Relaxed surfaces of UCoSb2 (P4/nmm)

Miller indices refer to the conventional cell with roughly a = 4.3 Å, c = 9.2 Å. A slab's termination, or an adsorbate's site, needn't be the most stable one. Unless it was free, the lattice is the bulk crystal's, which may come from another functional.

A (001) slab (2 Co, 4 Sb and 2 U atoms, net moment 2.4 μB), relaxed in r2SCAN with the first 4 atoms held:
8
Lattice="4.3662 0 0 0 4.3662 0 0 0 22.2342" pbc="T T F"
Sb 3.275 1.092 6.442
Sb 1.092 3.275 6.442
U 1.092 1.092 8.957
Sb 3.275 3.275 9.729
Co 3.275 1.092 11.156
Co 1.092 3.275 11.156
Sb 1.092 1.092 12.652
U 3.275 3.275 13.056

A (001) slab with H added as an adsorbate (4 Co, 1 H, 8 Sb and 4 U atoms, net moment 4.4 μB), relaxed in r2SCAN with the first 8 atoms held:
17
Lattice="4.3662 4.3662 0 -4.3662 4.3662 0 0 0 22.2342" pbc="T T F"
Sb -1.092 1.092 6.442
Sb -3.275 3.275 6.442
Sb 1.092 3.275 6.442
Sb -1.092 5.458 6.442
U 1.092 1.092 8.957
U 1.092 5.458 8.957
Sb -1.092 3.275 9.729
Sb 3.275 3.275 9.729
Co -1.092 1.092 11.094
Co -3.275 3.274 11.146
Co 1.092 3.274 11.146
Co -1.092 5.457 11.15
Sb 0.968 1.091 12.588
Sb 1.215 5.457 12.588
U -1.092 3.479 13.137
U -1.092 7.436 13.138
H -1.092 5.457 14.335

A (001) slab (4 Co, 8 Sb and 4 U atoms, net moment 4.9 μB), relaxed in r2SCAN with the first 8 atoms held:
16
Lattice="4.3662 4.3662 0 -4.3662 4.3662 0 0 0 22.2342" pbc="T T F"
Sb -1.092 1.092 6.442
Sb -3.275 3.275 6.442
Sb 1.092 3.275 6.442
Sb -1.092 5.458 6.442
U 1.092 1.092 8.957
U 1.092 5.458 8.957
Sb -1.092 3.275 9.729
Sb 3.275 3.275 9.729
Co -1.092 1.092 11.152
Co -3.275 3.275 11.153
Co 1.092 3.275 11.153
Co -1.092 5.458 11.153
Sb 1.09 1.092 12.646
Sb 1.094 5.458 12.646
U -1.092 3.278 13.052
U -1.092 7.638 13.052
